Relaxed surfaces of Ta4NbSi3 (I4/mcm)

Miller indices refer to the conventional cell with roughly a = 9.9 Å, c = 5.0 Å. A slab's termination, or an adsorbate's site, needn't be the most stable one. Unless it was free, the lattice is the bulk crystal's, which may come from another functional.

A (110) slab (4 Nb, 12 Si and 16 Ta atoms), relaxed in RPBE with the first 22 atoms held:
32
Lattice="5.1218 0 0 2.5609 7.1228 0 0 0 27.6832" pbc="T T F"
Si 5.122 1.25 6.275
Si 5.122 5.873 6.275
Nb 1.301 3.561 6.368
Nb 3.821 3.561 6.368
Ta 2.561 1.049 7.595
Ta 2.561 6.073 7.595
Si 2.561 3.561 8.631
Ta 5.122 2.124 8.8
Ta 5.122 4.999 8.8
Si 1.28 0 9.761
Si 3.841 0 9.761
Ta 2.561 2.099 10.79
Ta 2.561 5.024 10.79
Si 5.122 3.561 10.963
Ta 5.122 1.029 11.86
Ta 5.122 6.094 11.86
Si 2.561 1.201 13.323
Nb 1.28 3.561 13.323
Nb 3.841 3.561 13.323
Si 2.561 5.921 13.323
Ta 5.122 1.029 14.785
Ta 5.122 6.094 14.785
Si 5.122 3.561 15.697
Ta 2.561 2.117 15.934
Ta 2.561 5.006 15.934
Si 1.28 0 16.82
Si 3.841 0 16.82
Ta 5.122 2.052 17.886
Ta 5.122 5.071 17.886
Si 2.561 3.561 18.32
Ta 2.561 0.821 18.874
Ta 2.561 6.301 18.874

A (110) slab with CO added as an adsorbate (1 C, 4 Nb, 1 O, 12 Si and 16 Ta atoms), relaxed in RPBE with the first 22 atoms held:
34
Lattice="5.1218 0 0 2.5609 7.1228 0 0 0 27.6832" pbc="T T F"
Si 5.122 1.25 6.275
Si 5.122 5.873 6.275
Nb 1.301 3.561 6.368
Nb 3.821 3.561 6.368
Ta 2.561 1.049 7.595
Ta 2.561 6.073 7.595
Si 2.561 3.561 8.631
Ta 5.122 2.124 8.8
Ta 5.122 4.999 8.8
Si 1.28 0 9.761
Si 3.841 0 9.761
Ta 2.561 2.099 10.79
Ta 2.561 5.024 10.79
Si 5.122 3.561 10.963
Ta 5.122 1.029 11.86
Ta 5.122 6.094 11.86
Si 2.561 1.201 13.323
Nb 1.28 3.561 13.323
Nb 3.841 3.561 13.323
Si 2.561 5.921 13.323
Ta 5.122 1.029 14.785
Ta 5.122 6.094 14.785
Si 5.113 3.553 15.682
Ta 2.581 2.11 15.937
Ta 2.556 5.004 15.891
Si 3.832 7.113 16.826
Si 6.407 7.106 16.81
Ta 5.143 2.075 17.891
Ta 5.145 5.023 17.854
Si 2.518 3.588 18.245
Ta 2.583 6.171 18.861
Ta 2.621 0.787 18.959
C 4.432 0.972 19.816
O 0.648 1.002 20.014

A (110) slab with CO added as an adsorbate (1 C, 4 Nb, 1 O, 12 Si and 16 Ta atoms), relaxed in RPBE with the first 22 atoms held:
34
Lattice="5.1218 0 0 2.5609 7.1228 0 0 0 27.6832" pbc="T T F"
Si 5.122 1.25 6.275
Si 5.122 5.873 6.275
Nb 1.301 3.561 6.368
Nb 3.821 3.561 6.368
Ta 2.561 1.049 7.595
Ta 2.561 6.073 7.595
Si 2.561 3.561 8.631
Ta 5.122 2.124 8.8
Ta 5.122 4.999 8.8
Si 1.28 0 9.761
Si 3.841 0 9.761
Ta 2.561 2.099 10.79
Ta 2.561 5.024 10.79
Si 5.122 3.561 10.963
Ta 5.122 1.029 11.86
Ta 5.122 6.094 11.86
Si 2.561 1.201 13.323
Nb 1.28 3.561 13.323
Nb 3.841 3.561 13.323
Si 2.561 5.921 13.323
Ta 5.122 1.029 14.785
Ta 5.122 6.094 14.785
Si 5.111 3.561 15.682
Ta 2.55 2.114 15.917
Ta 2.558 5.006 15.899
Si 3.835 0.002 16.846
Si 3.844 7.112 16.847
Ta 5.125 2.068 17.839
Ta 5.164 5.031 17.859
Si 2.565 3.571 18.284
Ta 2.558 6.297 18.945
Ta 2.585 0.827 19.023
C 4.222 0.279 20.397
O 3.334 0.939 21.02
